Relaxed structures from a DFT study of Tl on Ga's site at the coherent twin boundary on (111) in GaP (F-43m); a rotation twin

They can include metastable forms, forms that only their symmetry keeps from distorting, and reference structures, such as a clean host or a free molecule. Many lattices were held, and may come from another functional. Learned potentials proposed many of the starting structures, and made any amorphous part.

A periodic cell with the fault and a point defect at one site (143 Ga, 144 P and 1 Tl atoms), relaxed in r2SCAN:
288
Lattice="11.5961 -6.695 0 0 13.3901 0 0 0 37.8991" pbc="T T T"
P 5.788 -3.343 2.338
P 9.662 -3.349 2.345
P -0.001 -0.001 2.349
P 3.864 0.001 2.345
P 7.73 -0.001 2.349
P 1.933 3.346 2.345
P 9.664 3.347 2.345
P 5.806 3.352 2.338
P -0.001 6.684 2.338
P 3.865 6.694 2.349
P 7.731 6.696 2.345
P 1.931 10.041 2.345
Ga 7.719 -4.458 3.119
Ga 1.933 -1.117 3.136
Ga 5.795 -1.114 3.135
Ga 9.662 -1.12 3.135
Ga -0.001 2.232 3.136
Ga 3.875 2.237 3.119
Ga 7.733 2.232 3.135
Ga 1.933 5.575 3.135
Ga 5.8 5.581 3.135
Ga 9.662 5.578 3.136
Ga -0.001 8.914 3.119
Ga 3.862 8.927 3.135
P 7.71 -4.452 5.479
P 1.932 -1.116 5.504
P 5.793 -1.113 5.503
P 9.662 -1.122 5.503
P -0.001 2.231 5.504
P 3.884 2.243 5.479
P 7.735 2.233 5.503
P 1.933 5.573 5.503
P 5.801 5.582 5.503
P 9.663 5.579 5.504
P -0.001 8.903 5.479
P 3.859 8.928 5.503
Ga 9.638 -5.566 6.259
Ga 3.863 -2.231 6.296
Ga 7.725 -2.228 6.29
Ga 1.956 1.13 6.259
Ga 5.803 1.119 6.291
Ga 9.662 1.109 6.29
Ga -0.001 4.461 6.296
Ga 3.87 4.466 6.29
Ga 7.732 4.464 6.297
Ga 1.932 7.804 6.29
Ga 5.791 7.813 6.291
Ga -0.001 11.13 6.259
P 9.522 -5.498 8.605
P 2.072 1.196 8.605
P -0.001 10.996 8.605
P 3.858 -2.228 8.664
P 7.707 -2.213 8.658
P 5.824 1.127 8.658
P 9.658 1.087 8.658
P -0.001 4.455 8.664
P 3.887 4.482 8.658
P 7.737 4.468 8.665
P 1.936 7.782 8.658
P 5.77 7.822 8.658
Ga 5.79 -3.342 9.46
Ga 9.636 -3.313 9.458
Tl -0.001 0 9.467
Ga 3.909 0.007 9.458
Ga 7.73 0 9.461
Ga 9.647 3.306 9.458
Ga 1.96 3.382 9.458
Ga 5.805 3.353 9.46
Ga -0.001 6.686 9.459
Ga 3.865 6.695 9.46
Ga 7.686 6.702 9.459
Ga 1.949 10.002 9.459
P 5.796 -3.348 11.839
P 9.661 -3.348 11.839
P 3.865 0.001 11.839
P 7.73 -0.001 11.841
P 1.934 3.347 11.839
P 5.798 3.347 11.839
P 9.664 3.345 11.84
P -0.001 6.693 11.839
P 3.864 6.694 11.841
P 7.729 6.696 11.84
P 1.931 10.04 11.84
P -0.001 -0.001 12.017
Ga 7.729 -2.232 12.633
Ga 11.595 -2.233 12.63
Ga 5.797 1.116 12.633
Ga 9.662 1.114 12.633
Ga 3.865 4.463 12.633
Ga 7.73 4.463 12.63
Ga 1.931 7.809 12.633
Ga 5.796 7.811 12.633
Ga 3.863 11.158 12.63
Ga 9.64 -5.567 12.672
Ga 1.954 1.128 12.671
Ga 11.595 4.437 12.671
P 9.65 -5.571 15.029
P 3.865 -2.232 14.997
P 7.729 -2.232 15
P 1.947 1.124 15.029
P 5.8 1.118 15
P 9.665 1.113 15
P 0 4.462 14.997
P 3.868 4.463 15
P 7.732 4.463 14.996
P 1.932 7.808 15
P 5.797 7.813 15
P 0 11.142 15.029
Ga 7.72 -4.458 15.805
Ga 1.936 -1.118 15.794
Ga 5.797 -1.114 15.787
Ga 9.662 -1.119 15.787
Ga 0.001 2.235 15.794
Ga 3.877 2.238 15.805
Ga 7.734 2.231 15.787
Ga 1.934 5.577 15.787
Ga 5.8 5.581 15.787
Ga 9.661 5.577 15.794
Ga 0 8.914 15.805
Ga 3.863 8.926 15.787
P 7.726 -4.46 18.167
P 1.935 -1.117 18.16
P 5.799 -1.115 18.154
P 9.665 -1.117 18.154
P 0.001 2.233 18.16
P 3.872 2.235 18.167
P 7.733 2.231 18.154
P 1.934 5.578 18.154
P 5.8 5.58 18.154
P 9.663 5.578 18.16
P 0.001 8.92 18.167
P 3.865 8.926 18.154
Ga 5.793 -3.345 18.949
Ga 9.664 -3.347 18.946
Ga 0.001 0 18.945
Ga 3.868 0 18.946
Ga 7.732 -0.001 18.942
Ga 1.935 3.348 18.946
Ga 9.664 3.346 18.946
Ga 5.804 3.35 18.949
Ga 0.001 6.689 18.949
Ga 3.867 6.694 18.942
Ga 7.731 6.695 18.946
Ga 1.934 10.041 18.946
P 5.796 -3.345 21.313
P 9.664 -3.346 21.312
P 0 0.001 21.311
P 3.866 0.001 21.311
P 7.731 0.001 21.308
P 1.933 3.349 21.312
P 9.664 3.348 21.311
P 5.801 3.35 21.313
P 0 6.694 21.313
P 3.866 6.696 21.308
P 7.731 6.696 21.311
P 1.933 10.043 21.311
Ga 9.663 -5.578 22.098
Ga 3.864 -2.23 22.101
Ga 7.73 -2.23 22.098
Ga 1.933 1.117 22.098
Ga 5.799 1.117 22.098
Ga 9.663 1.116 22.098
Ga 0 4.463 22.101
Ga 3.866 4.465 22.098
Ga 7.732 4.465 22.101
Ga 1.933 7.811 22.098
Ga 5.798 7.812 22.098
Ga 0 11.159 22.098
P 9.664 -5.578 24.464
P 3.865 -2.23 24.465
P 7.73 -2.23 24.463
P 1.933 1.117 24.464
P 5.799 1.117 24.464
P 9.663 1.116 24.463
P 0 4.464 24.466
P 3.866 4.465 24.464
P 7.731 4.465 24.465
P 1.933 7.811 24.463
P 5.798 7.812 24.464
P 0 11.159 24.464
Ga 7.731 -4.462 25.25
Ga 1.932 -1.115 25.251
Ga 5.798 -1.114 25.252
Ga 9.663 -1.115 25.251
Ga 0 2.232 25.252
Ga 3.865 2.233 25.25
Ga 7.731 2.232 25.251
Ga 1.933 5.58 25.251
Ga 5.798 5.581 25.252
Ga 9.663 5.58 25.251
Ga 0 8.928 25.25
Ga 3.865 8.927 25.251
P 7.73 -4.463 27.615
P 1.932 -1.115 27.616
P 5.798 -1.115 27.616
P 9.663 -1.115 27.615
P 0 2.232 27.616
P 3.865 2.232 27.615
P 7.731 2.232 27.615
P 1.933 5.58 27.616
P 5.798 5.58 27.616
P 9.663 5.58 27.616
P 0 8.927 27.615
P 3.865 8.927 27.615
Ga 5.798 -3.348 28.408
Ga 9.663 -3.347 28.408
Ga -0.001 0 28.408
Ga 3.865 0 28.408
Ga 7.73 0 28.408
Ga 1.932 3.348 28.408
Ga 5.798 3.347 28.408
Ga 9.663 3.348 28.408
Ga -0.001 6.695 28.408
Ga 3.865 6.695 28.408
Ga 7.73 6.695 28.408
Ga 1.932 10.043 28.408
P 5.798 -3.346 30.786
P 9.664 -3.346 30.785
P 0 0.001 30.785
P 3.866 0.001 30.785
P 7.731 0.001 30.785
P 1.933 3.349 30.785
P 5.798 3.349 30.786
P 9.664 3.349 30.785
P 0 6.696 30.786
P 3.866 6.696 30.785
P 7.731 6.696 30.785
P 1.933 10.044 30.785
Ga 7.731 -4.462 31.575
Ga 1.933 -1.114 31.574
Ga 5.799 -1.114 31.574
Ga 9.664 -1.115 31.574
Ga 0 2.233 31.574
Ga 3.866 2.233 31.575
Ga 7.731 2.233 31.574
Ga 1.933 5.581 31.574
Ga 5.798 5.581 31.574
Ga 9.664 5.581 31.573
Ga 0 8.928 31.575
Ga 3.866 8.928 31.574
P 7.731 -4.463 33.939
P 1.932 -1.115 33.937
P 5.798 -1.115 33.938
P 9.663 -1.115 33.938
P 0 2.231 33.937
P 3.865 2.232 33.939
P 7.731 2.232 33.938
P 1.933 5.58 33.938
P 5.798 5.58 33.938
P 9.664 5.58 33.937
P 0 8.927 33.939
P 3.865 8.927 33.938
Ga 9.664 -5.579 34.726
Ga 3.864 -2.23 34.723
Ga 7.731 -2.231 34.726
Ga 1.933 1.116 34.726
Ga 5.798 1.116 34.726
Ga 9.663 1.117 34.726
Ga 0 4.463 34.723
Ga 3.865 4.464 34.726
Ga 7.732 4.465 34.722
Ga 1.933 7.812 34.726
Ga 5.798 7.811 34.726
Ga 0 11.159 34.726
P 9.663 -5.58 37.092
P 3.863 -2.231 37.087
P 7.73 -2.231 37.092
P 1.932 1.115 37.092
P 5.798 1.116 37.092
P 9.663 1.115 37.092
P 0 4.46 37.087
P 3.865 4.464 37.092
P 7.733 4.464 37.086
P 1.933 7.81 37.091
P 5.797 7.811 37.092
P 0 11.158 37.092
Ga 5.794 -3.346 37.874
Ga 9.663 -3.348 37.878
Ga 0 0 37.881
Ga 3.865 0 37.878
Ga 7.73 0 37.881
Ga 1.932 3.347 37.878
Ga 5.802 3.35 37.873
Ga 9.663 3.348 37.878
Ga 0 6.691 37.873
Ga 3.865 6.695 37.881
Ga 7.731 6.694 37.878
Ga 1.933 10.043 37.878

A periodic cell with the fault and a point defect at one site (143 Ga, 144 P and 1 Tl atoms), relaxed in r2SCAN:
288
Lattice="11.5961 -6.695 0 0 13.3901 0 0 0 37.8991" pbc="T T T"
P 5.798 -3.348 2.346
P 9.666 -3.349 2.349
P 0.002 0 2.349
P 3.867 0 2.349
P 7.731 0 2.346
P 1.934 3.347 2.349
P 5.799 3.346 2.349
P 9.666 3.347 2.346
P 0.001 6.693 2.346
P 3.867 6.693 2.346
P 7.733 6.695 2.346
P 1.934 10.043 2.349
Ga 7.731 -4.463 3.132
Ga 1.934 -1.115 3.139
Ga 5.8 -1.116 3.135
Ga 9.663 -1.116 3.132
Ga 0.003 2.231 3.139
Ga 3.866 2.23 3.139
Ga 7.734 2.232 3.132
Ga 1.934 5.579 3.135
Ga 5.802 5.58 3.132
Ga 9.665 5.578 3.135
Ga 0.002 8.924 3.132
Ga 3.866 8.924 3.132
P 7.728 -4.461 5.497
P 1.934 -1.115 5.506
P 5.798 -1.116 5.501
P 9.66 -1.115 5.497
P 0.002 2.231 5.506
P 3.865 2.23 5.506
P 7.736 2.234 5.497
P 1.934 5.578 5.501
P 5.804 5.58 5.497
P 9.665 5.579 5.501
P 0.002 8.921 5.497
P 3.866 8.921 5.497
Ga 9.658 -5.576 6.282
Ga 7.73 -2.231 6.29
Ga 11.591 -2.229 6.282
Ga 1.934 1.116 6.306
Ga 5.805 1.119 6.282
Ga 9.664 1.115 6.287
Ga 3.872 4.467 6.282
Ga 7.734 4.464 6.29
Ga 1.934 7.809 6.29
Ga 5.799 7.81 6.287
Ga 0.001 11.151 6.282
Ga 3.866 11.151 6.282
P 11.585 -2.224 8.643
P 5.811 1.12 8.643
P 11.594 4.45 8.644
P 3.876 4.472 8.643
P 9.651 7.816 8.644
P 3.867 11.145 8.643
P 7.731 -2.232 8.657
P 1.933 1.116 8.678
P 9.664 1.116 8.652
P 7.731 4.463 8.657
P 1.933 7.81 8.657
P 5.798 7.81 8.652
Ga 3.889 -0.014 9.418
Ga 1.933 3.375 9.418
Ga 11.573 6.681 9.419
Ga 9.663 -3.347 9.451
Ga 7.736 0 9.452
Ga 11.594 0.004 9.452
Ga 5.798 3.348 9.45
Ga 9.661 3.343 9.452
Ga 3.868 6.699 9.452
Ga 7.726 6.695 9.452
Ga 1.933 10.042 9.451
Ga 5.801 10.038 9.452
P 9.667 -3.351 11.831
P 4.005 -0.081 11.777
P 7.756 -0.008 11.832
P 11.589 0.027 11.832
P 5.792 3.345 11.831
P 9.642 3.329 11.832
P 1.932 3.509 11.777
P 11.453 6.613 11.777
P 3.871 6.722 11.832
P 7.703 6.687 11.832
P 1.931 10.048 11.831
P 5.817 10.024 11.832
Ga 7.736 -2.235 12.626
Ga 11.576 -2.194 12.627
Tl 1.931 1.115 12.639
Ga 5.839 1.113 12.627
Ga 9.662 1.116 12.632
Ga 11.571 4.427 12.628
Ga 3.883 4.501 12.627
Ga 7.723 4.46 12.626
Ga 1.932 7.818 12.626
Ga 5.797 7.811 12.632
Ga 9.619 7.808 12.628
Ga 3.887 11.123 12.627
P 9.661 -5.579 14.996
P 3.865 -2.232 14.995
P 7.73 -2.232 14.993
P 11.594 -2.23 14.995
P 5.798 1.117 14.996
P 9.662 1.116 14.999
P 3.864 4.465 14.996
P 7.728 4.463 14.994
P 11.594 4.464 14.996
P 1.931 7.813 14.993
P 5.797 7.812 14.999
P 1.931 1.116 15.178
Ga 7.729 -4.462 15.788
Ga 11.571 -4.448 15.827
Ga 5.798 -1.116 15.785
Ga 9.661 -1.116 15.788
Ga 3.888 2.246 15.827
Ga 7.73 2.233 15.788
Ga 1.931 5.581 15.785
Ga 5.797 5.58 15.788
Ga 9.66 5.579 15.785
Ga -0.001 8.927 15.788
Ga 3.863 8.927 15.788
Ga 1.932 12.247 15.827
P 7.728 -4.461 18.156
P 11.58 -4.454 18.186
P 5.797 -1.115 18.153
P 9.66 -1.115 18.156
P 3.879 2.241 18.186
P 7.73 2.235 18.156
P 1.931 5.58 18.152
P 5.799 5.58 18.156
P 9.662 5.58 18.153
P 0 8.925 18.156
P 3.863 8.926 18.156
P 1.931 12.258 18.186
Ga 5.794 -3.347 18.943
Ga 7.729 0.003 18.943
Ga 11.594 -0.001 18.943
Ga 9.664 3.348 18.943
Ga 3.865 6.694 18.943
Ga 7.731 6.698 18.943
Ga 11.592 6.694 18.95
Ga 9.65 -3.34 18.963
Ga 3.867 -0.001 18.95
Ga 1.931 3.352 18.95
Ga 5.808 3.355 18.962
Ga 1.931 10.03 18.963
P 5.795 -3.347 21.31
P 9.655 -3.343 21.324
P 3.865 0 21.316
P 7.728 0.001 21.31
P 11.594 0 21.31
P 1.931 3.35 21.316
P 9.662 3.348 21.31
P 5.802 3.352 21.324
P 3.863 6.695 21.31
P 7.729 6.696 21.31
P 11.592 6.695 21.316
P 1.931 10.036 21.324
Ga 9.66 -5.578 22.103
Ga 7.723 -2.228 22.105
Ga 11.593 -2.23 22.102
Ga 1.93 1.116 22.1
Ga 5.797 1.117 22.102
Ga 9.661 1.117 22.098
Ga 3.864 4.465 22.103
Ga 7.734 4.467 22.105
Ga 11.594 4.462 22.102
Ga 1.93 7.805 22.105
Ga 5.796 7.811 22.098
Ga 3.863 11.158 22.103
P 9.661 -5.578 24.468
P 3.864 -2.231 24.468
P 7.726 -2.229 24.469
P 11.594 -2.23 24.468
P 1.931 1.117 24.466
P 5.797 1.117 24.468
P 9.662 1.117 24.464
P 3.864 4.464 24.468
P 7.731 4.466 24.469
P 11.594 4.464 24.467
P 1.931 7.809 24.469
P 5.796 7.812 24.464
Ga 7.728 -4.463 25.254
Ga 11.594 -4.462 25.253
Ga 1.931 -1.115 25.253
Ga 5.795 -1.114 25.257
Ga 9.661 -1.115 25.254
Ga 3.863 2.232 25.253
Ga 7.73 2.233 25.254
Ga 11.594 2.232 25.253
Ga 1.931 5.578 25.257
Ga 5.797 5.581 25.254
Ga 9.663 5.58 25.257
Ga 3.863 8.926 25.253
P 7.73 -4.463 27.618
P 1.932 -1.115 27.618
P 5.797 -1.115 27.62
P 9.662 -1.115 27.618
P -0.001 2.232 27.618
P 3.865 2.232 27.618
P 7.731 2.232 27.618
P 1.932 5.579 27.62
P 5.798 5.58 27.618
P 9.663 5.58 27.62
P -0.001 8.927 27.618
P 3.865 8.927 27.618
Ga 5.797 -3.347 28.411
Ga 9.663 -3.347 28.41
Ga 0 0.001 28.412
Ga 3.864 0.001 28.411
Ga 7.73 0.001 28.411
Ga 1.932 3.348 28.411
Ga 5.797 3.348 28.411
Ga 9.663 3.348 28.411
Ga -0.001 6.695 28.411
Ga 3.865 6.695 28.411
Ga 7.73 6.696 28.411
Ga 1.932 10.043 28.41
P 5.798 -3.348 30.788
P 9.664 -3.348 30.788
P 0 0 30.789
P 3.865 0 30.788
P 7.731 0 30.788
P 1.933 3.347 30.788
P 5.798 3.347 30.788
P 9.664 3.347 30.788
P 0 6.695 30.788
P 3.866 6.695 30.788
P 7.731 6.695 30.788
P 1.933 10.042 30.788
Ga 7.731 -4.463 31.577
Ga 1.933 -1.116 31.577
Ga 5.798 -1.116 31.577
Ga 9.663 -1.116 31.577
Ga 0 2.232 31.577
Ga 3.865 2.232 31.577
Ga 7.731 2.232 31.577
Ga 1.933 5.579 31.577
Ga 5.798 5.579 31.577
Ga 9.663 5.579 31.577
Ga 0 8.927 31.577
Ga 3.865 8.927 31.577
P 7.732 -4.464 33.941
P 1.933 -1.116 33.941
P 5.799 -1.117 33.942
P 9.664 -1.117 33.941
P 0.001 2.231 33.941
P 3.866 2.231 33.941
P 7.731 2.231 33.941
P 1.934 5.579 33.942
P 5.799 5.578 33.941
P 9.664 5.579 33.941
P 0.001 8.926 33.941
P 3.866 8.926 33.941
Ga 9.664 -5.58 34.728
Ga 3.866 -2.232 34.728
Ga 7.732 -2.232 34.728
Ga 1.934 1.115 34.729
Ga 5.799 1.115 34.728
Ga 9.664 1.115 34.728
Ga 0.001 4.462 34.728
Ga 3.866 4.463 34.728
Ga 7.732 4.463 34.729
Ga 1.934 7.811 34.728
Ga 5.799 7.81 34.728
Ga 0.001 11.158 34.728
P 9.665 -5.58 37.094
P 3.866 -2.232 37.094
P 7.732 -2.233 37.094
P 1.934 1.115 37.094
P 5.799 1.115 37.094
P 9.665 1.115 37.093
P 0.001 4.462 37.094
P 3.866 4.462 37.094
P 7.732 4.462 37.094
P 1.934 7.81 37.094
P 5.799 7.81 37.093
P 0.002 11.158 37.094
Ga 5.799 -3.348 37.88
Ga 9.665 -3.349 37.882
Ga 0.002 -0.001 37.882
Ga 3.866 -0.001 37.882
Ga 7.732 -0.001 37.88
Ga 1.934 3.346 37.882
Ga 5.799 3.346 37.882
Ga 9.665 3.347 37.88
Ga 0.001 6.694 37.88
Ga 3.867 6.694 37.88
Ga 7.733 6.694 37.88
Ga 1.934 10.042 37.882

A periodic cell with the fault and a point defect at one site (143 Ga, 144 P and 1 Tl atoms), relaxed in r2SCAN:
288
Lattice="11.5961 -6.695 0 0 13.3901 0 0 0 37.8991" pbc="T T T"
P 5.795 -3.344 2.348
P 9.644 -3.333 2.321
P 0.001 0.003 2.35
P 3.867 0.003 2.349
P 7.729 0.006 2.348
P 1.934 3.351 2.349
P 5.82 3.362 2.321
P 9.669 3.352 2.348
P 0 6.694 2.348
P 3.868 6.693 2.348
P 7.735 6.701 2.348
P 1.934 10.022 2.321
Ga 7.728 -4.458 3.137
Ga 11.572 -4.445 3.101
Ga 5.799 -1.112 3.141
Ga 9.66 -1.111 3.136
Ga 3.892 2.25 3.101
Ga 7.737 2.237 3.136
Ga 1.934 5.582 3.141
Ga 5.804 5.585 3.136
Ga 9.665 5.583 3.141
Ga 0.002 8.925 3.137
Ga 3.866 8.924 3.136
Ga 1.935 12.248 3.102
P 11.457 -4.377 5.449
P 4.007 2.318 5.449
P 1.935 12.116 5.449
P 7.706 -4.449 5.506
P 5.795 -1.108 5.51
P 9.644 -1.094 5.506
P 7.758 2.246 5.506
P 11.593 2.209 5.506
P 1.934 5.58 5.51
P 5.821 5.602 5.506
P 9.67 5.587 5.51
P 3.871 8.905 5.506
Ga 7.727 -2.223 6.3
Ga 11.574 -2.192 6.299
Tl 1.934 1.12 6.292
Ga 5.841 1.124 6.299
Ga 9.664 1.121 6.3
Ga 11.58 4.43 6.299
Ga 3.891 4.503 6.299
Ga 7.739 4.472 6.3
Ga 1.934 7.809 6.3
Ga 5.799 7.816 6.3
Ga 9.623 7.82 6.299
Ga 3.886 11.125 6.299
P 9.666 -5.572 8.668
P 3.866 -2.225 8.668
P 7.73 -2.224 8.668
P 5.799 1.123 8.668
P 9.665 1.122 8.667
P 0.001 4.469 8.668
P 3.867 4.468 8.668
P 7.734 4.471 8.668
P 1.935 7.814 8.668
P 5.8 7.817 8.667
P 0.004 11.164 8.668
P 1.935 1.122 8.832
Ga 5.798 -3.342 9.464
Ga 9.663 -3.34 9.465
Ga 3.887 -0.005 9.502
Ga 7.733 0.009 9.463
Ga 1.934 3.377 9.502
Ga 5.801 3.355 9.465
Ga 9.667 3.353 9.463
Ga 0 6.7 9.464
Ga 3.87 6.7 9.464
Ga 7.733 6.703 9.463
Ga 11.579 6.69 9.501
Ga 1.935 10.046 9.465
P 5.8 -3.343 11.843
P 9.665 -3.342 11.845
P 7.733 0.006 11.843
P 5.798 3.353 11.846
P 9.664 3.352 11.843
P 0.001 6.702 11.843
P 3.867 6.702 11.843
P 7.731 6.701 11.843
P 1.934 10.05 11.845
P 3.88 -0.002 11.873
P 1.934 3.369 11.873
P 11.584 6.694 11.873
Ga 9.656 -5.572 12.647
Ga 3.869 -2.234 12.647
Ga 7.732 -2.226 12.634
Ga 11.591 -2.22 12.647
Ga 1.934 1.122 12.634
Ga 5.808 1.123 12.647
Ga 9.664 1.122 12.634
Ga 3.872 4.476 12.647
Ga 7.732 4.469 12.634
Ga 11.594 4.461 12.646
Ga 1.934 7.817 12.634
Ga 5.799 7.816 12.634
P 9.66 -5.573 15.009
P 3.866 -2.232 15.009
P 7.731 -2.227 15
P 11.593 -2.225 15.009
P 1.933 1.12 15
P 5.803 1.122 15.009
P 9.664 1.12 15
P 3.87 4.469 15.009
P 7.732 4.468 15
P 1.933 7.814 15
P 5.799 7.815 15
P 0.001 11.158 15.008
Ga 7.728 -4.458 15.792
Ga 1.933 -1.112 15.79
Ga 5.799 -1.112 15.79
Ga 9.66 -1.11 15.793
Ga 0.001 2.236 15.79
Ga 3.865 2.235 15.79
Ga 7.735 2.238 15.793
Ga 1.933 5.583 15.79
Ga 5.802 5.585 15.792
Ga 9.663 5.583 15.79
Ga 0.001 8.927 15.792
Ga 3.865 8.926 15.793
P 7.729 -4.462 18.157
P 11.595 -4.463 18.155
P 1.932 -1.116 18.156
P 5.797 -1.115 18.156
P 9.661 -1.115 18.157
P 3.865 2.232 18.156
P 7.732 2.233 18.158
P 1.932 5.579 18.156
P 5.799 5.581 18.157
P 9.663 5.58 18.156
P -0.001 8.926 18.157
P 3.864 8.925 18.158
Ga 5.796 -3.347 18.944
Ga 9.662 -3.347 18.943
Ga -0.001 0.001 18.943
Ga 3.864 0 18.943
Ga 7.729 0.001 18.944
Ga 1.931 3.347 18.943
Ga 5.797 3.348 18.943
Ga 9.664 3.348 18.945
Ga -0.001 6.694 18.944
Ga 3.865 6.694 18.944
Ga 7.731 6.696 18.944
Ga 1.931 10.042 18.943
P 9.662 -3.35 21.308
P 3.864 -0.003 21.308
P 7.729 -0.003 21.309
P 11.595 -0.003 21.309
P 1.931 3.345 21.308
P 5.797 3.345 21.308
P 9.663 3.345 21.31
P 3.864 6.692 21.309
P 7.73 6.692 21.309
P 1.931 10.04 21.308
P 5.797 10.04 21.309
P -0.001 13.387 21.308
Ga 7.73 -2.235 22.096
Ga 11.595 -2.235 22.096
Ga 1.932 1.113 22.096
Ga 5.796 1.113 22.096
Ga 9.662 1.113 22.096
Ga 3.864 4.46 22.096
Ga 7.729 4.46 22.096
Ga 1.931 7.808 22.096
Ga 5.797 7.808 22.096
Ga 9.662 7.808 22.096
Ga -0.001 11.156 22.096
Ga 3.864 11.156 22.096
P 7.729 -2.238 24.461
P 11.595 -2.238 24.461
P 1.931 1.11 24.461
P 5.796 1.11 24.461
P 9.662 1.11 24.461
P 3.864 4.457 24.461
P 7.729 4.458 24.461
P 11.594 4.458 24.461
P 1.931 7.805 24.461
P 5.796 7.805 24.461
P 9.662 7.805 24.461
P 3.864 11.153 24.461
Ga 11.594 -4.469 25.248
Ga 5.796 -1.121 25.248
Ga 9.662 -1.122 25.248
Ga 3.863 2.226 25.248
Ga 7.729 2.226 25.248
Ga 11.594 2.226 25.248
Ga 1.931 5.573 25.248
Ga 5.796 5.574 25.248
Ga 9.661 5.573 25.248
Ga 3.863 8.921 25.248
Ga 7.729 8.921 25.248
Ga 1.931 12.268 25.248
P 11.594 -4.471 27.612
P 5.796 -1.123 27.612
P 9.662 -1.124 27.612
P 3.864 2.224 27.612
P 7.729 2.224 27.612
P 11.595 2.225 27.612
P 1.931 5.572 27.612
P 5.796 5.572 27.612
P 9.662 5.572 27.612
P 3.863 8.92 27.612
P 7.729 8.919 27.612
P 1.931 12.267 27.612
Ga 9.661 -3.355 28.405
Ga 3.863 -0.007 28.404
Ga 7.729 -0.007 28.404
Ga 11.594 -0.007 28.405
Ga 1.931 3.34 28.404
Ga 5.796 3.34 28.406
Ga 9.661 3.34 28.404
Ga 3.864 6.688 28.404
Ga 7.729 6.688 28.404
Ga 11.595 6.688 28.405
Ga 1.931 10.035 28.405
Ga 5.796 10.035 28.405
P 9.662 -3.354 30.783
P 3.863 -0.006 30.781
P 7.73 -0.007 30.781
P 11.595 -0.006 30.782
P 1.931 3.34 30.781
P 5.797 3.341 30.783
P 9.662 3.34 30.781
P 3.864 6.689 30.781
P 7.729 6.688 30.781
P 1.931 10.036 30.783
P 5.797 10.036 30.782
P -0.001 13.384 30.782
Ga 5.796 -1.122 31.568
Ga 9.662 -1.122 31.571
Ga -0.001 2.225 31.572
Ga 3.864 2.225 31.572
Ga 7.73 2.225 31.571
Ga 11.595 2.225 31.571
Ga 1.932 5.572 31.568
Ga 5.797 5.573 31.571
Ga 9.663 5.573 31.568
Ga 3.864 8.92 31.571
Ga 7.73 8.92 31.571
Ga 1.932 12.268 31.572
P 5.795 -1.119 33.931
P 9.663 -1.12 33.936
P 0 2.227 33.937
P 3.864 2.227 33.936
P 7.731 2.227 33.936
P 1.932 5.572 33.931
P 5.798 5.575 33.936
P 9.666 5.577 33.931
P -0.001 8.922 33.936
P 3.865 8.922 33.936
P 7.73 8.922 33.936
P 1.932 12.271 33.936
Ga 7.727 -2.233 34.718
Ga 1.933 1.112 34.726
Ga 5.798 1.111 34.722
Ga 9.663 1.112 34.725
Ga 0 4.459 34.723
Ga 3.864 4.459 34.722
Ga 7.735 4.462 34.717
Ga 1.932 7.802 34.718
Ga 5.798 7.806 34.725
Ga 9.663 7.807 34.723
Ga -0.001 11.154 34.722
Ga 3.865 11.155 34.723
P 9.664 -5.578 37.088
P 7.722 -2.227 37.081
P 1.933 1.115 37.094
P 5.798 1.116 37.088
P 9.664 1.115 37.092
P -0.001 4.462 37.088
P 3.866 4.462 37.088
P 7.741 4.468 37.081
P 1.933 7.799 37.081
P 5.799 7.81 37.092
P 0.002 11.158 37.088
P 3.864 11.157 37.088
Ga 5.795 -3.347 37.88
Ga 9.653 -3.341 37.861
Ga 0 -0.001 37.881
Ga 3.867 -0.001 37.88
Ga 7.729 0.002 37.879
Ga 1.933 3.348 37.88
Ga 9.667 3.348 37.879
Ga 5.81 3.353 37.861
Ga 0 6.691 37.88
Ga 3.867 6.692 37.879
Ga 7.734 6.697 37.879
Ga 1.933 10.029 37.861
